Relaxed point defects in Rb6Fe6SnSi17O48 (P1)

Each is one defect in a periodic cell, named by the atoms that it adds and removes. Nearby atoms may have rearranged, and its site needn't be the most stable one. Unless it was free, the lattice is the bulk crystal's, which may come from another functional.

One O vacancy (Fe6O47Rb6Si17Sn), relaxed in r2SCAN+U:
77
Lattice="-0.4408 0.3371 8.7952 12.0312 0.079 0.1908 4.1451 11.9961 17.7232" pbc="T T T"
O 5.402 0.516 2.049
Rb 0.805 0.503 2.293
O 9.853 0.574 2.644
O 1.648 1.562 4.871
O 8.898 0.891 5.139
Si 0.935 2.913 5.377
Fe 7.956 2.465 5.467
O 4.234 0.694 5.829
O 6.307 2.198 6.299
O 8.827 3.649 6.612
Si 5.385 1.027 6.893
O 12.171 2.613 6.951
O 10.83 4.608 8.053
Rb 6.182 4.473 8.191
O 4.778 1.601 8.307
Si 11.645 3.223 8.368
O 3.193 4.534 8.364
O 8.278 0.485 8.675
O 10.754 2.09 9.064
O 12.894 3.555 9.34
Si 3.93 1.233 9.639
Si 2.371 3.918 9.598
Fe 9.067 1.745 9.809
O 3.139 2.561 10.135
O 8.081 3.278 10.133
O 7.11 5.542 10.811
O 2.283 4.867 10.896
Si 6.413 6.922 11.307
Si 7.938 4.253 11.406
Fe 13.303 6.466 11.443
O 9.404 4.797 11.887
O 11.592 6.194 12.183
O 7.123 3.612 12.63
O 14.141 7.69 12.574
O 5.634 6.609 12.7
Rb 4.073 3.511 12.855
Si 10.653 5.097 12.877
O 11.428 3.705 13.202
O 4.172 8.516 13.792
Si 5.001 7.141 14.103
Rb 11.569 8.528 14.179
O 10.126 5.708 14.302
O 8.567 8.443 14.31
O 1.509 4.474 14.389
O 4.085 5.989 14.736
O 6.197 7.483 15.148
Fe 2.391 5.677 15.509
Si 7.729 7.881 15.549
Si 9.321 5.252 15.644
O 13.448 7.303 16.069
O 8.455 6.537 16.156
O 7.683 8.914 16.795
O 12.6 9.613 16.842
Fe 6.689 10.359 17.325
Si 13.357 8.249 17.366
Si 11.831 10.95 17.361
O 2.826 8.636 17.626
O 4.945 10.119 17.919
O 7.473 11.699 18.308
O 12.531 7.623 18.59
Si 4.041 8.985 18.629
Rb 9.571 7.661 18.746
O 10.979 10.564 18.692
O 4.877 7.623 18.942
O 3.476 9.583 20.038
Si 10.399 11.155 20.101
O 7.061 8.422 20.214
O 9.505 10.015 20.773
O 11.63 11.524 21.084
Si 2.659 9.181 21.395
Fe 7.789 9.625 21.457
Si 13.135 11.942 21.564
O 6.62 10.982 21.812
O 13.881 10.575 22.099
Sn 6.531 11.935 23.537
Rb 14.739 11.725 24.807
O 10.358 11.654 24.954
